Relaxed surfaces of CaPtSi3 (I4mm)

Miller indices refer to the conventional cell with roughly a = 4.2 Å, c = 9.8 Å. A slab's termination, or an adsorbate's site, needn't be the most stable one. Unless it was free, the lattice is the bulk crystal's, which may come from another functional.

A (100) slab with S added as an adsorbate (Ca8Pt8SSi24), relaxed in RPBE with the first 20 atoms held:
41
Lattice="8.5703 0 0 0 9.9466 0 0 0 21.4477" pbc="T T F"
Si 2.143 7.359 6.147
Si 6.428 7.359 6.147
Si 0 5.998 6.246
Si 4.285 5.998 6.246
Ca 0 0.002 6.391
Ca 4.285 0.002 6.391
Si 2.143 2.44 6.359
Si 6.428 2.44 6.359
Pt 0 3.583 6.412
Pt 4.285 3.583 6.412
Si 2.143 0.992 8.441
Si 6.428 0.992 8.441
Si 0 2.369 8.44
Si 4.285 2.369 8.44
Ca 2.143 4.964 8.426
Ca 6.428 4.964 8.426
Si 0 7.328 8.353
Si 4.285 7.328 8.353
Pt 2.143 8.501 8.374
Pt 6.428 8.501 8.374
Si 0 5.945 10.546
Si 4.285 5.97 10.536
Si 2.13 7.325 10.508
Si 6.441 7.325 10.508
Ca 0 9.93 10.485
Ca 4.285 9.92 10.505
Si 2.155 2.362 10.605
Si 6.415 2.362 10.605
Pt 0 3.503 10.585
Pt 4.285 3.542 10.574
Pt 2.154 8.569 12.523
Pt 6.416 8.569 12.523
Si 4.285 7.389 12.606
Si 0 7.455 12.562
Si 2.184 1.022 12.698
Si 6.386 1.022 12.698
Si 4.285 2.353 12.745
Ca 2.051 4.989 12.727
Ca 6.519 4.989 12.727
Si 0 2.38 12.827
S 0 3.864 14.379

A (100) slab with S added as an adsorbate (Ca8Pt8SSi24), relaxed in RPBE with the first 20 atoms held:
41
Lattice="8.5703 0 0 0 9.9466 0 0 0 21.4477" pbc="T T F"
Si 2.143 7.359 6.147
Si 6.428 7.359 6.147
Si 0 5.998 6.246
Si 4.285 5.998 6.246
Ca 0 0.002 6.391
Ca 4.285 0.002 6.391
Si 2.143 2.44 6.359
Si 6.428 2.44 6.359
Pt 0 3.583 6.412
Pt 4.285 3.583 6.412
Si 2.143 0.992 8.441
Si 6.428 0.992 8.441
Si 0 2.369 8.44
Si 4.285 2.369 8.44
Ca 2.143 4.964 8.426
Ca 6.428 4.964 8.426
Si 0 7.328 8.353
Si 4.285 7.328 8.353
Pt 2.143 8.501 8.374
Pt 6.428 8.501 8.374
Si 4.285 5.967 10.414
Ca 0 0.052 10.502
Si 0 5.958 10.51
Ca 4.285 9.923 10.53
Si 2.144 2.379 10.595
Si 6.426 2.379 10.595
Pt 0 3.535 10.577
Pt 4.285 3.557 10.56
Si 2.149 7.356 10.555
Si 6.421 7.356 10.555
Si 0 7.491 12.469
Pt 2.137 8.639 12.557
Pt 6.433 8.639 12.557
Si 2.139 1.094 12.723
Si 6.432 1.094 12.723
Si 4.285 2.363 12.731
Ca 2.219 5.028 12.687
Ca 6.351 5.028 12.687
Si 0 2.449 12.823
Si 4.285 7.89 13.23
S 4.285 6.05 14.334
